Relaxed structures: GaSb/Al0.0625Ga0.9375Sb on GaSb(001)

Each layer is strained to the substrate's lattice, and an alloy is one quasirandom cell.

A superlattice of the two layers (Al2Ga46Sb48), relaxed in r2SCAN:
96
Lattice="8.6394 0 0 0 8.6394 0 0 0 36.6756" pbc="T T T"
Ga 0 0 0.759
Ga 4.32 0 0.761
Ga 0 4.32 0.76
Ga 4.32 4.32 0.765
Sb 2.159 0 2.289
Sb 6.48 0 2.289
Sb 2.159 4.32 2.29
Sb 6.481 4.32 2.29
Ga 2.16 2.16 3.817
Ga 6.48 2.16 3.817
Ga 2.16 6.48 3.817
Ga 6.48 6.48 3.817
Sb 0 2.16 5.345
Sb 4.32 2.16 5.345
Sb 0 6.48 5.345
Sb 4.32 6.48 5.345
Ga 0 0 6.873
Ga 4.32 0 6.872
Ga 0 4.32 6.872
Ga 4.32 4.32 6.872
Sb 2.16 0 8.399
Sb 6.48 0 8.399
Sb 2.16 4.32 8.399
Sb 6.48 4.32 8.399
Ga 2.16 2.16 9.926
Ga 6.48 2.16 9.926
Ga 2.16 6.48 9.926
Ga 6.48 6.48 9.926
Sb 0 2.16 11.454
Sb 4.32 2.159 11.453
Sb 0 6.48 11.454
Sb 4.32 6.48 11.453
Ga 0 0 12.982
Ga 4.32 0 12.981
Ga 0 4.32 12.981
Ga 4.32 4.32 12.979
Sb 2.16 0 14.51
Sb 6.479 0 14.51
Sb 2.162 4.32 14.506
Sb 6.477 4.32 14.506
Ga 2.162 2.162 16.035
Ga 6.477 2.162 16.035
Ga 2.162 6.477 16.035
Ga 6.477 6.477 16.035
Sb 0 2.167 17.559
Sb 4.32 2.16 17.566
Sb 0 6.472 17.559
Sb 4.32 6.48 17.566
Al 0 0 19.097
Ga 4.32 0 19.096
Ga 0 4.32 19.092
Ga 4.32 4.32 19.093
Sb 2.168 0 20.632
Sb 6.471 0 20.632
Sb 2.16 4.32 20.623
Sb 6.479 4.32 20.623
Ga 2.163 2.163 22.156
Ga 6.476 2.163 22.156
Ga 2.163 6.477 22.156
Ga 6.476 6.477 22.156
Sb 0 2.16 23.681
Sb 4.32 2.162 23.685
Sb 0 6.48 23.681
Sb 4.32 6.477 23.685
Ga 0 0 25.21
Ga 4.32 0 25.211
Ga 0 4.32 25.21
Ga 4.32 4.32 25.211
Sb 2.16 0 26.739
Sb 6.48 0 26.739
Sb 2.162 4.32 26.735
Sb 6.477 4.32 26.735
Ga 2.163 2.163 28.263
Ga 6.477 2.163 28.263
Ga 2.163 6.476 28.263
Ga 6.477 6.476 28.263
Sb 0 2.168 29.787
Sb 4.32 2.16 29.796
Sb 0 6.472 29.787
Sb 4.32 6.48 29.796
Al 0 0 31.323
Ga 4.32 0 31.328
Ga 0 4.32 31.322
Ga 4.32 4.32 31.325
Sb 2.167 0 32.861
Sb 6.472 0 32.86
Sb 2.16 4.32 32.852
Sb 6.48 4.32 32.852
Ga 2.163 2.163 34.384
Ga 6.476 2.163 34.384
Ga 2.163 6.477 34.384
Ga 6.476 6.477 34.384
Sb 0 2.16 35.907
Sb 4.32 2.163 35.913
Sb 0 6.479 35.907
Sb 4.32 6.476 35.913
